Relaxed crystal structures

ScOs (Pm-3m), relaxed in r2SCAN:
{"group": "Pm-3m", "cell": {"a": 3.205}, "sites": [["Sc", "1a", 0, 0, 0], ["Os", "1b", 0.5, 0.5, 0.5]]}

ScRe (Pm-3m), relaxed in r2SCAN:
{"group": "Pm-3m", "cell": {"a": 3.24}, "sites": [["Sc", "1a", 0, 0, 0], ["Re", "1b", 0.5, 0.5, 0.5]]}

ScRe (P4/nmm), no spin, relaxed in r2SCAN:
{"group": "P4/nmm", "origin": 2, "cell": {"a": 3.045, "c": 8.372}, "sites": [["Re", "2c", 0.25, 0.25, 0.0858], ["Sc", "2c", 0.25, 0.25, 0.6843]]}

ScNi (Cmcm), relaxed in r2SCAN:
{"group": "Cmcm", "cell": {"a": 3.35, "b": 9.387, "c": 4.148}, "sites": [["Sc", "4c", 0, 0.1399, 0.25], ["Ni", "4c", 0, 0.424, 0.25]]}

ScNi (Pnma), relaxed in r2SCAN:
{"group": "Pnma", "cell": {"a": 6.306, "b": 4.135, "c": 5.001}, "sites": [["Sc", "4c", 0.1815, 0.25, 0.1392], ["Ni", "4c", 0.0361, 0.25, 0.6381]]}

ScPd (Pnma), relaxed in r2SCAN:
{"group": "Pnma", "cell": {"a": 6.267, "b": 4.523, "c": 5.218}, "sites": [["Sc", "4c", 0.1819, 0.25, 0.1481], ["Pd", "4c", 0.0413, 0.25, 0.6617]]}
